Relaxed structures: HfPd5Cu2

Films of HfPd5Cu2 with (100) faces were cut to different thicknesses. Each has the bulk's composition, and bare surfaces. Indices refer to the conventional cell of the ordered crystal (I4/mmm). On the tetragonal axes of the simpler crystal in which Pd and Hf aren't told apart, (100) is of the type {110}. The in-plane lattice was held at the bulk's, and all atoms relaxed.

HfPd5Cu2 (I4/mmm), relaxed in PBEsol:
{"group": "I4/mmm", "cell": {"a": 4.015, "c": 14.152}, "sites": [["Cu", "4e", 0, 0, 0.2506], ["Hf", "2a", 0, 0, 0], ["Pd", "2b", 0, 0, 0.5], ["Pd", "8g", 0, 0.5, 0.1345]]}

The (100) surface of HfPd5Cu2 (I4/mmm), 4.0 Å film, relaxed in r2SCAN:
16
Lattice="14.2033 0 0 0 4.0451 0 0 0 15.0089" pbc="T T F"
Pd 0 2.023 6.324
Pd 2.018 0 6.4
Pd 12.186 0 6.4
Pd 5.283 0 6.609
Pd 8.92 0 6.609
Cu 3.616 2.023 6.563
Cu 10.587 2.023 6.563
Hf 7.102 2.023 6.984
Hf 0 0 8.024
Cu 3.485 0 8.446
Cu 10.718 0 8.446
Pd 1.818 2.023 8.4
Pd 12.385 2.023 8.4
Pd 5.084 2.023 8.609
Pd 9.119 2.023 8.609
Pd 7.102 0 8.685

The (100) surface of HfPd5Cu2 (I4/mmm), 4.0 Å film, relaxed in PBEsol:
16
Lattice="14.1511 -0.0001 0 0 4.0155 0 0 0 15.0089" pbc="T T F"
Pd 1.989 0 6.449
Pd 12.162 0 6.449
Pd 0 2.008 6.405
Cu 3.589 2.008 6.548
Cu 10.563 2.008 6.548
Pd 5.231 0 6.596
Pd 8.92 0 6.595
Hf 7.076 2.008 6.903
Hf 0 0 8.106
Pd 1.845 2.008 8.413
Pd 12.306 2.008 8.413
Cu 3.487 0 8.461
Cu 10.664 0 8.461
Pd 7.076 0 8.604
Pd 5.086 2.008 8.56
Pd 9.065 2.008 8.56

The (100) surface of HfPd5Cu2 (I4/mmm), 6.0 Å film, relaxed in r2SCAN:
24
Lattice="14.2033 0 0 0 4.0451 0 0 0 17.0166" pbc="T T F"
Pd 1.939 0 6.543
Pd 5.238 0 6.503
Pd 8.966 0 6.503
Pd 12.264 0 6.543
Cu 3.554 2.023 6.474
Cu 10.649 2.023 6.474
Pd 0 2.023 6.617
Hf 7.102 2.023 6.615
Hf 0 0 8.508
Cu 3.566 0 8.508
Pd 7.102 0 8.508
Cu 10.637 0 8.508
Pd 1.987 2.023 8.508
Pd 5.195 2.023 8.508
Pd 9.008 2.023 8.508
Pd 12.217 2.023 8.508
Pd 0 2.023 10.4
Hf 7.102 2.023 10.402
Pd 1.939 0 10.474
Pd 5.238 0 10.513
Pd 8.966 0 10.513
Pd 12.264 0 10.474
Cu 3.554 2.023 10.543
Cu 10.649 2.023 10.543

The (100) surface of HfPd5Cu2 (I4/mmm), 6.0 Å film, relaxed in PBEsol:
24
Lattice="14.1511 -0.0001 0 0 4.0155 0 0 0 17.0166" pbc="T T F"
Pd 5.208 0 6.531
Pd 8.943 0 6.531
Cu 3.538 2.008 6.491
Cu 10.613 2.008 6.491
Pd 1.916 0 6.56
Pd 12.235 0 6.56
Pd 0 2.008 6.618
Hf 7.076 2.008 6.612
Hf 0 0 8.508
Cu 3.547 0 8.508
Pd 7.076 0 8.508
Cu 10.605 0 8.508
Pd 1.969 2.008 8.508
Pd 5.183 2.008 8.508
Pd 8.969 2.008 8.508
Pd 12.182 2.008 8.508
Pd 0 2.008 10.398
Hf 7.076 2.008 10.405
Pd 1.916 0 10.456
Pd 5.208 0 10.486
Pd 8.943 0 10.486
Pd 12.235 0 10.456
Cu 3.538 2.008 10.525
Cu 10.613 2.008 10.526

The (100) surface of HfPd5Cu2 (I4/mmm), 8.0 Å film, relaxed in r2SCAN:
32
Lattice="14.2033 0 0 0 4.0451 0 0 0 19.0243" pbc="T T F"
Pd 1.981 0 6.504
Pd 5.28 0 6.495
Pd 8.923 0 6.495
Pd 12.222 0 6.504
Pd 0 2.023 6.542
Cu 3.598 2.023 6.512
Cu 10.606 2.023 6.512
Hf 7.102 2.023 6.691
Hf 0 0 8.36
Cu 3.589 0 8.454
Cu 10.614 0 8.454
Pd 1.95 2.023 8.486
Pd 5.2 2.023 8.542
Pd 9.003 2.023 8.542
Pd 12.253 2.023 8.486
Pd 7.102 0 8.553
Pd 1.902 0 10.483
Pd 5.151 0 10.538
Pd 9.052 0 10.538
Pd 12.302 0 10.483
Pd 0 2.023 10.471
Cu 3.512 2.023 10.571
Cu 10.691 2.023 10.571
Hf 7.102 2.023 10.664
Hf 0 0 12.334
Cu 3.504 0 12.512
Pd 7.102 0 12.482
Cu 10.699 0 12.512
Pd 1.822 2.023 12.53
Pd 5.12 2.023 12.521
Pd 9.083 2.023 12.521
Pd 12.382 2.023 12.53

The (100) surface of HfPd5Cu2 (I4/mmm), 8.0 Å film, relaxed in PBEsol:
32
Lattice="14.1511 -0.0001 0 0 4.0155 0 0 0 19.0243" pbc="T T F"
Pd 1.965 0 6.533
Pd 5.241 0 6.528
Pd 8.91 0 6.528
Pd 12.186 0 6.533
Cu 3.574 2.008 6.533
Cu 10.577 2.008 6.533
Pd 0 2.008 6.572
Hf 7.076 2.008 6.682
Hf 0 0 8.386
Cu 3.567 0 8.475
Pd 7.076 0 8.542
Cu 10.585 0 8.475
Pd 1.935 2.008 8.499
Pd 5.185 2.008 8.539
Pd 8.966 2.008 8.539
Pd 12.216 2.008 8.499
Pd 1.891 0 10.486
Pd 5.141 0 10.525
Pd 9.01 0 10.525
Pd 12.261 0 10.486
Pd 0 2.008 10.483
Cu 3.509 2.008 10.549
Cu 10.642 2.008 10.549
Hf 7.076 2.008 10.639
Hf 0 0 12.342
Cu 3.501 0 12.491
Pd 7.076 0 12.452
Cu 10.65 0 12.491
Pd 1.835 2.008 12.496
Pd 5.11 2.008 12.491
Pd 9.041 2.008 12.491
Pd 12.316 2.008 12.496

The (100) surface of HfPd5Cu2 (I4/mmm), 10.0 Å film, relaxed in r2SCAN:
40
Lattice="14.2033 0 0 0 4.0451 0 0 0 21.032" pbc="T T F"
Pd 1.956 0 6.518
Pd 5.241 0 6.482
Pd 8.962 0 6.482
Pd 12.247 0 6.518
Cu 3.556 2.023 6.49
Cu 10.647 2.023 6.49
Pd 0 2.023 6.569
Hf 7.102 2.023 6.639
Hf 0 0 8.417
Cu 3.56 0 8.478
Pd 7.102 0 8.498
Cu 10.644 0 8.478
Pd 1.932 2.023 8.501
Pd 5.187 2.023 8.493
Pd 9.016 2.023 8.493
Pd 12.271 2.023 8.501
Pd 1.89 0 10.516
Pd 5.177 0 10.516
Pd 9.026 0 10.516
Pd 12.313 0 10.516
Pd 0 2.023 10.516
Cu 3.524 2.023 10.516
Hf 7.102 2.023 10.516
Cu 10.68 2.023 10.516
Pd 7.102 0 12.534
Pd 1.932 2.023 12.531
Pd 5.187 2.023 12.539
Pd 9.016 2.023 12.539
Pd 12.271 2.023 12.531
Hf 0 0 12.615
Cu 3.56 0 12.554
Cu 10.644 0 12.554
Hf 7.102 2.023 14.393
Pd 1.956 0 14.514
Pd 5.241 0 14.55
Pd 8.962 0 14.55
Pd 12.247 0 14.514
Pd 0 2.023 14.463
Cu 3.556 2.023 14.542
Cu 10.647 2.023 14.542

The (100) surface of HfPd5Cu2 (I4/mmm), 10.0 Å film, relaxed in PBEsol:
40
Lattice="14.1511 -0.0001 0 0 4.0155 0 0 0 21.032" pbc="T T F"
Pd 5.208 0 6.524
Pd 8.943 0 6.524
Cu 3.539 2.008 6.519
Cu 10.612 2.008 6.519
Pd 1.944 0 6.551
Pd 12.207 0 6.551
Pd 0 2.008 6.603
Hf 7.076 2.008 6.648
Hf 0 0 8.442
Cu 3.544 0 8.502
Pd 7.076 0 8.504
Cu 10.607 0 8.502
Pd 1.925 2.008 8.518
Pd 5.173 2.008 8.506
Pd 8.978 2.008 8.506
Pd 12.226 2.008 8.518
Pd 1.886 0 10.516
Pd 5.168 0 10.516
Pd 8.984 0 10.516
Pd 12.266 0 10.516
Pd 0 2.008 10.516
Cu 3.518 2.008 10.516
Hf 7.076 2.008 10.516
Cu 10.633 2.008 10.516
Cu 3.544 0 12.53
Pd 7.076 0 12.528
Cu 10.607 0 12.53
Pd 1.925 2.008 12.515
Pd 5.173 2.008 12.526
Pd 8.978 2.008 12.526
Pd 12.226 2.008 12.515
Hf 0 0 12.59
Pd 0 2.008 14.429
Hf 7.076 2.008 14.384
Pd 1.944 0 14.481
Pd 5.208 0 14.508
Pd 8.943 0 14.508
Pd 12.207 0 14.481
Cu 3.539 2.008 14.513
Cu 10.612 2.008 14.513
